Relaxed structures from a DFT study of a free-standing (010) film of 6 cation layers cut from monoclinic (P21/c) HfO2; at +3% biaxial strain, bare

They can include metastable forms, forms that only their symmetry keeps from distorting, and reference structures, such as a clean host or a free molecule. Many lattices were held, and may come from another functional. Learned potentials proposed many of the starting structures, and made any amorphous part.

A bulk crystal (HfO2), relaxed in r2SCAN+rVV10 with the lattice of the film's plane held:
{"group": "P2_1/c", "cell": {"a": 5.239, "b": 5.05, "c": 5.406, "beta": 99.3}, "sites": [["Hf", "4e", 0.2731, 0.5395, 0.7072], ["O", "4e", 0.0608, 0.6894, 0.3644], ["O", "4e", 0.4522, 0.2461, 0.4717]]}

A film (12 Hf and 24 O atoms), relaxed in r2SCAN+rVV10:
36
Lattice="5.2394 0 0 0.874 5.3353 0 0 0 28.4" pbc="T T F"
O 2.577 0.007 7.029
O 5.647 2.65 7.022
Hf 1.511 1.349 8.039
Hf 4.547 3.988 8.037
O 5.218 0.011 8.788
O 3.023 2.66 8.788
O 5.639 2.766 9.582
O 3.537 5.304 9.572
Hf 4.13 1.288 10.366
Hf 1.901 4.073 10.351
O 0.621 0.618 11.272
O 3.242 2.845 11.445
O 3.277 0.33 12.014
O 0.864 3.479 12.015
Hf 1.733 1.669 12.739
Hf 4.454 3.947 13.152
O 5.21 1.982 13.798
O 2.786 2.916 14.095
O 2.35 0.249 14.305
O 5.647 4.65 14.602
Hf 4.017 1.28 15.248
Hf 2.17 4.338 15.661
O 0.427 0.813 16.385
O 3.715 3 16.385
O 2.806 0.18 16.955
O 1.058 3.288 17.127
Hf 1.465 1.408 18.048
Hf 4.568 3.958 18.033
O 5.204 0.102 18.818
O 3.101 2.64 18.827
O 5.657 2.683 19.612
O 3.461 5.332 19.612
Hf 4.112 1.326 20.363
Hf 1.949 4.022 20.361
O 3.018 2.683 21.371
O 6.087 5.326 21.378

A film (12 Hf and 24 O atoms), relaxed in r2SCAN+rVV10:
36
Lattice="5.2394 0 0 0.874 5.3353 0 0 0 28.5" pbc="T T F"
O 2.719 0.329 7.004
O 0.509 2.962 7.032
Hf 1.624 1.638 8.025
Hf 4.672 4.324 8.028
O 0.075 0.33 8.684
O 3.14 2.998 8.832
O 2.736 0.308 9.567
O 0.515 3.002 9.602
Hf 4.277 1.6 10.131
Hf 2.084 4.234 10.65
O 0.338 0.665 11.346
O 3.147 2.518 11.558
O 3.424 5.054 12.043
O 0.829 3.416 12.131
Hf 1.647 1.519 12.823
Hf 4.408 3.773 13.291
O 5.128 1.826 13.876
O 2.714 2.792 14.211
O 2.363 0.178 14.448
O 5.616 4.541 14.712
Hf 3.969 1.175 15.395
Hf 2.136 4.242 15.759
O 0.408 0.714 16.5
O 3.695 2.924 16.489
O 2.796 0.101 17.085
O 1.038 3.194 17.241
Hf 4.548 3.868 18.149
Hf 1.441 1.315 18.167
O 5.182 0.008 18.936
O 3.083 2.548 18.939
O 5.636 2.591 19.728
O 3.438 5.241 19.733
Hf 4.088 1.235 20.48
Hf 1.926 3.933 20.479
O 2.994 2.59 21.486
O 6.064 5.235 21.496
